Relaxed surfaces of Ni4Br8B9N9 (P3m1)

Miller indices refer to the conventional cell with roughly a = 7.5 Å, c = 9.7 Å. A slab's termination, or an adsorbate's site, needn't be the most stable one. Unless it was free, the lattice is the bulk crystal's, which may come from another functional.

A (0001) slab (18 B, 16 Br, 18 N and 8 Ni atoms, net moment 16 μB), relaxed in r2SCAN+rVV10 with the first 26 atoms held:
60
Lattice="7.4649 0 0 -3.7324 6.4648 0 0 0 29.7993" pbc="T T F"
Ni 0 0 11.83
Ni 3.732 0.001 11.824
Ni 1.867 3.232 11.824
Ni 5.598 3.232 11.824
Br 1.869 1.079 13.214
Br 5.595 1.079 13.214
Br 0 4.31 13.207
Br 3.732 4.306 13.214
N 3.732 0.718 16.621
B 0 1.437 16.642
B 2.488 1.436 16.634
B 4.977 1.436 16.634
N 0 2.873 16.585
N 2.488 2.873 16.621
N 4.977 2.873 16.621
B -1.244 3.592 16.593
B 1.244 3.592 16.593
B 3.732 3.592 16.634
N -1.245 5.028 16.585
N 1.245 5.028 16.585
B -2.488 5.746 16.642
B 0 5.746 16.593
B 2.488 5.746 16.642
N 1.244 0.718 16.662
N 6.221 0.718 16.662
N 3.732 5.028 16.662
N 1.244 0.718 7.021
N 3.732 0.718 7.021
N 6.221 0.718 7.021
B 0 1.437 7.012
B 2.488 1.437 7.024
B 4.977 1.437 7.024
N 0 2.874 6.983
N 2.488 2.873 7.021
N 4.977 2.873 7.021
B -1.244 3.592 6.995
B 1.244 3.592 6.995
B 3.732 3.592 7.024
N -1.244 5.028 6.983
N 1.244 5.028 6.983
N 3.732 5.028 7.021
B -2.488 5.746 7.012
B 0 5.746 6.995
B 2.488 5.746 7.012
Br 0 2.15 10.44
Br 3.732 2.155 10.438
Br -1.87 5.39 10.44
Br 1.87 5.39 10.44
Br 0 2.152 20.046
Br 3.732 2.155 20.044
Br -1.869 5.389 20.046
Br 1.869 5.389 20.046
Ni 0 0 21.435
Ni 3.732 0.001 21.433
Ni 1.867 3.232 21.433
Ni 5.598 3.232 21.433
Br 1.867 1.078 22.823
Br 5.598 1.078 22.823
Br 0 4.31 22.82
Br 3.732 4.309 22.823

A (11-20) slab (27 B, 24 Br, 27 N and 12 Ni atoms, net moment 24 μB), relaxed in r2SCAN+rVV10:
90
Lattice="9.5953 0 0 0 12.9295 0 0 0 25.1755" pbc="T T F"
Br 8.491 7.759 7.056
Br 1.116 11.879 7.059
N 4.787 1.338 7.498
N 4.885 5.653 7.497
Ni 0.007 9.819 7.475
N 4.772 9.96 7.498
B 4.787 2.579 7.875
B 4.909 6.891 7.876
B 4.726 11.2 7.877
B 4.753 0.686 8.77
N 4.783 3.549 8.844
B 4.847 4.993 8.769
N 4.89 7.86 8.848
B 4.818 9.302 8.769
N 4.728 12.167 8.848
Br 1.317 2.145 8.894
Br 8.27 4.566 8.896
Ni 0.123 0.05 9.06
Ni 9.473 6.656 9.06
Br 1.471 8.706 9.061
Br 8.128 10.931 9.053
N 4.762 1.379 10.073
B 4.773 2.815 10.112
N 4.84 5.689 10.072
B 4.827 7.123 10.113
N 4.79 9.998 10.074
B 4.782 11.435 10.114
Br 8.186 1.186 10.73
Ni 9.591 3.354 10.657
Br 1.406 5.516 10.732
Br 8.152 7.718 10.821
Ni 9.592 9.818 10.833
Br 1.439 11.915 10.823
B 4.807 0.671 11.331
N 4.792 3.541 11.342
B 4.805 4.979 11.33
N 4.744 7.85 11.342
B 4.766 9.287 11.332
N 4.833 12.161 11.343
Ni 0.002 0.158 12.588
N 4.822 1.384 12.588
Br 1.367 2.274 12.588
B 4.798 2.821 12.588
Br 8.219 4.434 12.588
N 4.783 5.695 12.588
Ni 9.587 6.547 12.588
B 4.749 7.128 12.588
Br 1.404 8.703 12.588
N 4.768 10.004 12.588
Br 8.182 10.933 12.588
B 4.821 11.441 12.588
B 4.807 0.671 13.845
N 4.792 3.541 13.833
B 4.805 4.979 13.845
N 4.744 7.85 13.833
B 4.766 9.287 13.844
N 4.833 12.161 13.832
Ni 9.592 9.818 14.342
Br 8.186 1.186 14.445
Br 1.406 5.516 14.444
Br 8.152 7.718 14.355
Br 1.439 11.915 14.353
Ni 9.591 3.354 14.518
N 4.762 1.379 15.102
B 4.773 2.815 15.064
N 4.84 5.689 15.103
B 4.827 7.123 15.062
N 4.79 9.998 15.102
B 4.782 11.435 15.061
Ni 0.123 0.05 16.116
Ni 9.473 6.656 16.116
Br 1.471 8.706 16.114
Br 8.128 10.931 16.122
Br 1.317 2.145 16.282
N 4.783 3.549 16.332
Br 8.27 4.566 16.28
N 4.89 7.86 16.328
N 4.728 12.167 16.328
B 4.753 0.686 16.405
B 4.847 4.993 16.407
B 4.818 9.302 16.406
B 4.787 2.579 17.3
B 4.909 6.891 17.3
B 4.726 11.2 17.299
N 4.787 1.338 17.677
N 4.885 5.653 17.678
Ni 0.007 9.819 17.701
N 4.772 9.96 17.677
Br 8.491 7.759 18.12
Br 1.116 11.879 18.116

A (10-13) slab (36 B, 32 Br, 36 N and 16 Ni atoms, net moment 26 μB), relaxed in r2SCAN+rVV10 with the first 57 atoms held:
120
Lattice="7.4649 0 0 3.7324 21.6381 0 0 0 28.274" pbc="T T F"
B 6.221 9.588 11.731
B 8.709 9.588 11.731
B 3.732 9.607 11.768
Ni 3.732 20.099 11.916
Ni 7.465 20.101 11.921
N 7.465 8.941 12.043
N 2.488 8.957 12.075
N 4.977 8.957 12.075
Br 3.732 15.618 12.589
Br 7.465 15.62 12.583
Br 1.863 0.044 12.684
Br 5.602 0.044 12.684
B 2.488 7.675 12.724
B 4.977 7.675 12.724
B 7.465 7.678 12.731
N 3.732 7.025 13.031
N 1.244 7.044 13.067
N 6.221 7.044 13.067
Ni 5.6 17.201 13.35
Ni 9.33 17.201 13.35
B 3.732 5.725 13.643
B 1.244 5.747 13.686
B 6.221 5.747 13.686
N 2.488 5.078 13.954
N 4.977 5.078 13.954
N 7.465 5.112 14.023
Br 5.595 12.726 14.019
Br 9.335 12.726 14.019
Br 3.732 18.78 14.112
Br 7.465 18.78 14.119
B 2.489 3.794 14.598
B 4.976 3.794 14.598
B 7.465 3.812 14.634
Ni 3.732 14.306 14.788
Ni 7.465 14.305 14.783
N 3.732 3.146 14.91
N 1.245 3.163 14.942
N 6.22 3.163 14.942
Br 3.732 9.825 15.45
Br 7.465 9.823 15.455
B 1.245 1.88 15.59
B 3.732 1.884 15.597
B 6.22 1.88 15.59
Br 5.602 15.888 15.55
Br 9.328 15.888 15.55
N 2.488 1.249 15.934
N 4.976 1.249 15.934
N 7.465 1.231 15.898
Ni 5.598 11.406 16.217
Ni 9.332 11.406 16.217
B 3.732 21.569 16.51
B 6.221 21.591 16.553
B 8.709 21.591 16.553
N 4.977 20.922 16.821
N 9.953 20.922 16.821
Br 3.732 12.985 16.986
Br 7.465 12.986 16.978
N 3.733 18.664 7.562
B 4.888 19.449 7.7
B 10.042 19.449 7.7
N 6.203 18.951 7.81
N 8.728 18.951 7.81
B 7.465 19.663 7.832
Br 3.733 21.225 7.844
Br 7.465 21.59 7.874
B 3.733 17.283 7.955
B 6.214 17.463 8.118
B 8.716 17.463 8.118
N 4.999 16.697 8.194
N 9.931 16.697 8.194
N 7.465 16.811 8.342
B 4.988 15.369 8.8
B 9.942 15.369 8.8
B 7.465 15.429 8.871
N 3.733 14.725 9.062
N 6.229 14.757 9.136
N 8.701 14.757 9.136
B 3.733 13.445 9.76
B 6.225 13.451 9.784
B 8.705 13.451 9.784
N 2.488 12.814 10.091
N 4.977 12.814 10.091
N 7.465 12.809 10.096
Br 7.465 2.215 10.172
Br 3.732 3.353 10.611
B 7.465 11.51 10.743
B 2.488 11.524 10.762
B 4.977 11.524 10.762
N 3.732 10.896 11.103
N 6.22 10.871 11.058
N 8.709 10.871 11.058
Br 5.592 18.628 11.058
Br 9.338 18.628 11.058
Ni 2.116 1.792 11.179
Ni 5.348 1.793 11.18
Br 1.864 7.058 16.845
Br 5.601 7.058 16.845
N 7.465 20.969 16.921
N 3.732 18.881 17.38
B 4.962 19.597 17.449
B 9.968 19.598 17.45
Ni 3.732 8.604 17.661
Ni 7.465 8.604 17.664
B 7.465 19.713 17.69
N 6.184 19.241 18.046
N 8.746 19.243 18.049
Br 7.465 4.251 18.147
Br 3.732 4.249 18.151
Br 1.867 10.175 18.432
Br 5.598 10.175 18.432
Ni 1.866 5.77 19.018
Ni 5.599 5.77 19.018
Br 1.867 1.386 19.796
Br 5.598 1.386 19.796
Br 3.732 7.322 19.835
Br 7.465 7.322 19.838
Ni 3.732 2.94 20.223
Ni 7.465 2.94 20.22
Br 1.866 4.449 21.186
Br 5.599 4.449 21.186

A (10-13) slab (36 B, 32 Br, 36 N and 16 Ni atoms, net moment 26 μB), relaxed in r2SCAN+rVV10 with the first 57 atoms held:
120
Lattice="7.4649 0 0 3.7324 21.6381 0 0 0 28.274" pbc="T T F"
B 6.221 9.588 11.731
B 8.709 9.588 11.731
B 3.732 9.607 11.768
Ni 3.732 20.099 11.916
Ni 7.465 20.101 11.921
N 7.465 8.941 12.043
N 2.488 8.957 12.075
N 4.977 8.957 12.075
Br 3.732 15.618 12.589
Br 7.465 15.62 12.583
Br 1.863 0.044 12.684
Br 5.602 0.044 12.684
B 2.488 7.675 12.724
B 4.977 7.675 12.724
B 7.465 7.678 12.731
N 3.732 7.025 13.031
N 1.244 7.044 13.067
N 6.221 7.044 13.067
Ni 5.6 17.201 13.35
Ni 9.33 17.201 13.35
B 3.732 5.725 13.643
B 1.244 5.747 13.686
B 6.221 5.747 13.686
N 2.488 5.078 13.954
N 4.977 5.078 13.954
N 7.465 5.112 14.023
Br 5.595 12.726 14.019
Br 9.335 12.726 14.019
Br 3.732 18.78 14.112
Br 7.465 18.78 14.119
B 2.489 3.794 14.598
B 4.976 3.794 14.598
B 7.465 3.812 14.634
Ni 3.732 14.306 14.788
Ni 7.465 14.305 14.783
N 3.732 3.146 14.91
N 1.245 3.163 14.942
N 6.22 3.163 14.942
Br 3.732 9.825 15.45
Br 7.465 9.823 15.455
B 1.245 1.88 15.59
B 3.732 1.884 15.597
B 6.22 1.88 15.59
Br 5.602 15.888 15.55
Br 9.328 15.888 15.55
N 2.488 1.249 15.934
N 4.976 1.249 15.934
N 7.465 1.231 15.898
Ni 5.598 11.406 16.217
Ni 9.332 11.406 16.217
B 3.732 21.569 16.51
B 6.221 21.591 16.553
B 8.709 21.591 16.553
N 4.977 20.922 16.821
N 9.953 20.922 16.821
Br 3.732 12.985 16.986
Br 7.465 12.986 16.978
N 3.733 18.661 7.554
B 4.889 19.444 7.682
B 10.041 19.444 7.681
N 6.203 18.947 7.799
N 8.727 18.947 7.799
B 7.465 19.657 7.819
Br 3.733 21.222 7.811
Br 7.465 21.586 7.859
B 3.733 17.281 7.953
B 6.214 17.461 8.112
B 8.716 17.461 8.112
N 4.999 16.695 8.193
N 9.931 16.695 8.193
N 7.465 16.809 8.338
B 4.988 15.369 8.799
B 9.942 15.369 8.799
B 7.465 15.428 8.869
N 3.733 14.724 9.061
N 6.229 14.756 9.135
N 8.701 14.756 9.135
B 3.733 13.444 9.759
B 6.225 13.45 9.783
B 8.705 13.45 9.783
N 2.488 12.813 10.09
N 4.977 12.813 10.09
N 7.465 12.809 10.096
Br 7.465 2.202 10.184
Br 3.732 3.436 10.745
B 7.465 11.51 10.742
B 2.488 11.524 10.762
B 4.977 11.524 10.762
N 3.732 10.895 11.103
N 6.22 10.871 11.058
N 8.709 10.871 11.058
Br 5.593 18.632 11.056
Br 9.336 18.632 11.056
Ni 2.105 1.862 11.246
Ni 5.36 1.862 11.246
Br 1.864 7.058 16.846
Br 5.601 7.058 16.846
N 7.465 20.969 16.921
N 3.732 18.88 17.379
B 4.962 19.596 17.448
B 9.968 19.597 17.449
Ni 3.732 8.604 17.662
Ni 7.465 8.604 17.665
B 7.465 19.711 17.689
N 6.185 19.239 18.042
N 8.745 19.24 18.046
Br 7.465 4.251 18.148
Br 3.732 4.249 18.152
Br 1.867 10.176 18.432
Br 5.598 10.176 18.432
Ni 1.866 5.771 19.02
Ni 5.599 5.771 19.02
Br 1.867 1.387 19.795
Br 5.598 1.387 19.795
Br 3.732 7.323 19.836
Br 7.465 7.322 19.839
Ni 3.732 2.941 20.225
Ni 7.465 2.941 20.222
Br 1.866 4.449 21.188
Br 5.599 4.449 21.188

A (10-12) slab (27 B, 24 Br, 27 N and 12 Ni atoms, net moment 18.1 μB), relaxed in r2SCAN+rVV10 with the first 30 atoms held:
90
Lattice="7.4649 0 0 0 16.101 0 0 0 24.9343" pbc="T T F"
B 0 9.742 10.849
B 2.488 9.737 10.843
B 4.977 9.737 10.843
Br 1.87 14.939 11.218
Br 5.595 14.939 11.218
N 1.244 9.177 11.293
N 3.732 9.153 11.261
N 6.221 9.177 11.293
Ni 0 0.527 11.688
Ni 3.732 0.53 11.694
B 1.244 8.012 12.133
B 3.732 7.983 12.094
B 6.221 8.012 12.133
Br 1.863 2.221 12.162
Br 5.602 2.221 12.162
N 2.488 7.402 12.516
N 4.977 7.402 12.516
N 0 7.447 12.577
Br 0 12.338 13.148
Br 3.732 12.339 13.143
B 0 6.277 13.411
B 2.489 6.252 13.378
B 4.976 6.252 13.378
Ni 1.867 14.031 13.616
Ni 5.598 14.031 13.616
N 1.245 5.692 13.829
N 3.732 5.671 13.801
N 6.22 5.692 13.829
Br 0 15.721 14.084
Br 3.732 15.722 14.092
Br 3.732 0.76 6.238
Br 0 0.727 6.899
B 3.732 15.261 7.304
B 1.161 15.104 7.389
B 6.304 15.104 7.389
N 0 14.343 7.553
Br 1.861 3.635 7.672
Br 5.604 3.635 7.672
N 2.468 14.65 7.651
N 4.996 14.65 7.651
Br 1.866 7.045 7.872
Br 5.599 7.045 7.872
Ni 0 5.453 8.057
Ni 3.732 5.458 8.053
B 0 13.111 8.29
B 2.481 13.31 8.375
B 4.984 13.31 8.375
N 1.266 12.603 8.656
N 6.199 12.603 8.656
N 3.732 12.734 8.745
B 1.255 11.432 9.525
B 6.21 11.432 9.525
B 3.732 11.496 9.565
N 0 10.865 9.922
N 2.496 10.901 9.969
N 4.969 10.901 9.969
Ni 1.862 3.383 10.105
Ni 5.603 3.383 10.105
Br 3.732 4.88 10.442
Br 0 4.885 10.457
B 1.246 4.55 14.714
B 3.732 4.56 14.726
B 6.219 4.55 14.714
Br 1.864 9.858 14.958
Br 5.601 9.858 14.958
N 0 3.963 15.135
N 2.489 3.993 15.175
N 4.976 3.993 15.175
Ni 0 11.521 15.544
Ni 3.732 11.522 15.54
B 0 2.8 15.986
Br 1.868 13.199 16.019
Br 5.597 13.199 16.019
B 2.49 2.85 16.06
B 4.975 2.85 16.06
N 1.245 2.225 16.42
N 6.22 2.225 16.42
N 3.732 2.321 16.552
Br 0 7.343 17.101
Br 3.732 7.343 17.112
Ni 1.866 8.954 17.241
Ni 5.599 8.954 17.241
N 0 0.304 17.309
B 1.23 1.021 17.261
B 6.235 1.021 17.261
B 3.732 1.186 17.497
N 2.451 0.769 17.911
N 5.013 0.769 17.911
Br 0 10.615 17.907
Br 3.732 10.617 17.904
